Relaxed structures: Al0.875Ga0.125As0.5625P0.4375/AlAs0.9375P0.0625 on GaAs(001)

Each layer is strained to the substrate's lattice, and an alloy is one quasirandom cell.

A superlattice of the two layers (Al44As38Ga4P10), relaxed in r2SCAN:
96
Lattice="7.9917 0 0 0 7.9917 0 0 0 33.4477" pbc="T T T"
Ga 3.995 0 0.64
Al 0 7.982 0.644
Al 4.035 3.997 0.681
Al 7.952 4.004 0.686
P 5.989 4.003 2.043
As 5.992 7.986 2.046
As 2.003 3.999 2.059
As 2 7.99 2.063
Al 5.991 2.041 3.395
Al 5.956 5.952 3.421
Al 2.002 2.002 3.467
Ga 2.042 5.992 3.487
As 4.022 2.004 4.839
As 7.966 2.004 4.838
P 4.025 5.987 4.818
As 7.968 5.988 4.833
Al 4.042 4.048 6.198
Al 4.048 7.939 6.189
Al 7.94 7.988 6.24
Al 7.946 3.999 6.25
As 2.015 4.012 7.58
P 5.976 4.012 7.587
As 2.014 7.975 7.578
P 5.977 7.976 7.584
Al 5.945 1.997 8.884
Al 5.988 5.995 8.928
Al 2.049 2.002 8.963
Al 2.001 5.989 9.008
P 4.021 2.006 10.284
As 7.969 2.006 10.285
P 4.018 5.988 10.282
P 7.966 5.985 10.281
Al 4.047 4.001 11.617
Al 7.976 7.94 11.625
Ga 4.01 7.989 11.589
Al 7.937 4.047 11.663
As 2.012 4.009 12.994
P 5.975 4.014 13.019
As 2.009 7.98 13.003
As 5.981 7.977 13.032
Al 2.003 2.004 14.391
Al 5.988 2.046 14.362
Al 5.939 5.95 14.412
Ga 2.052 5.99 14.433
As 4.003 2.007 15.791
As 7.984 2.006 15.782
P 4.003 5.985 15.806
As 7.984 5.987 15.784
Al 0.003 3.998 17.202
Al 3.993 4.035 17.174
Al 4.004 7.952 17.157
Al 7.985 7.991 17.186
As 2.005 4.001 18.602
As 5.988 4.002 18.6
As 2.005 7.987 18.581
As 5.987 7.986 18.596
Al 2.003 1.993 20.004
Al 5.989 1.997 20.007
Al 1.997 5.998 20.01
Al 5.995 5.994 20.015
As 0.001 1.996 21.427
As 3.995 1.996 21.424
As 0.001 5.995 21.425
As 3.995 5.995 21.423
Al 3.996 -0.001 22.836
Al 0.001 4.002 22.844
Al 3.995 3.996 22.833
Al 0 7.985 22.846
As 2.005 4.004 24.255
As 5.987 4.004 24.254
As 2.005 7.982 24.255
As 5.987 7.982 24.255
Al 2.001 1.997 25.651
Al 5.991 1.997 25.652
Al 2.041 5.993 25.687
Al 5.951 5.994 25.688
As 0.001 1.996 27.06
As 3.995 1.996 27.063
As 0.001 5.995 27.057
P 3.995 5.995 27.061
Al 3.996 4.038 28.429
Al 3.993 7.949 28.436
Al 0 3.998 28.466
Al 0.003 7.988 28.471
As 2.008 4.002 29.86
As 5.984 4.001 29.862
As 2.007 7.985 29.878
As 5.985 7.986 29.863
Al 2.002 2.007 31.282
Al 5.99 1.997 31.273
Al 1.998 5.984 31.289
Al 5.993 5.994 31.278
As 4 2.011 32.693
As 7.988 2.008 32.696
As 4.001 5.981 32.694
As 7.987 5.982 32.693
